Relaxed surfaces of AcAlSi (P-6m2)

Miller indices refer to the conventional cell with roughly a = 4.3 Å, c = 4.5 Å. A slab's termination, or an adsorbate's site, needn't be the most stable one. Unless it was free, the lattice is the bulk crystal's, which may come from another functional.

A (0001) slab with Ac beyond the crystal's formula (Ac3Al2Si2), relaxed in r2SCAN:
7
Lattice="4.2828 0 0 -2.1414 3.709 0 0 0 25.3053" pbc="T T F"
Ac 0 0 8.013
Si 2.141 1.236 10.287
Al 0 2.473 10.255
Ac 0 0 12.653
Si 2.141 1.236 15.018
Al 0 2.473 15.051
Ac 0 0 17.293

A (0001) slab with AlSi beyond the crystal's formula (Ac2Al3Si3), relaxed in r2SCAN:
8
Lattice="4.2828 0 0 -2.1414 3.709 0 0 0 25.3053" pbc="T T F"
Al 0 2.473 7.729
Si 2.141 1.236 8.004
Ac 0 0 10.299
Si 2.141 1.236 12.653
Al 0 2.473 12.653
Ac 0 0 15.007
Si 2.141 1.236 17.301
Al 0 2.473 17.576
